Relaxed surfaces of BaCu2O4 (I41/a)

Miller indices refer to the conventional cell with roughly a = 6.0 Å, c = 10.0 Å. A slab's termination, or an adsorbate's site, needn't be the most stable one. Unless it was free, the lattice is the bulk crystal's, which may come from another functional.

A (001) slab (6 Ba, 12 Cu and 24 O atoms), relaxed in r2SCAN+U:
42
Lattice="6.2694 0 0 0 6.2694 0 0 0 30.0197" pbc="T T F"
Cu 3.133 1.493 8.721
O 4.589 0.43 8.793
O 1.677 2.556 8.793
Ba 6.268 4.627 8.92
O 1.939 0.161 9.255
O 4.328 2.825 9.255
Cu 4.942 1.428 10.309
Cu 1.324 1.558 10.309
O 0.845 3.159 11.057
O 5.421 6.096 11.057
Ba 3.133 4.627 11.251
O 1.496 0.585 11.869
O 4.771 2.4 11.869
Cu 6.26 3.126 12.669
Cu 0.006 6.128 12.669
O 1.563 3.787 13.372
O 4.703 5.468 13.372
Ba 3.133 1.493 13.79
O 5.389 3.082 14.285
O 0.877 6.173 14.285
Cu 1.566 4.627 15.01
Cu 4.7 4.627 15.01
O 2.255 3.082 15.734
O 4.011 6.173 15.734
Ba 6.268 1.493 16.23
O 4.698 3.787 16.648
O 1.568 5.468 16.648
Cu 3.126 3.126 17.351
Cu 3.14 6.128 17.351
O 4.63 0.585 18.151
O 1.636 2.4 18.151
Ba 6.268 4.627 18.769
O 3.98 3.159 18.963
O 2.287 6.096 18.963
Cu 1.807 1.428 19.71
Cu 4.459 1.558 19.71
O 5.073 0.161 20.765
O 1.193 2.825 20.765
Ba 3.133 4.627 21.1
O 1.454 0.43 21.227
O 4.812 2.556 21.227
Cu 6.268 1.493 21.299
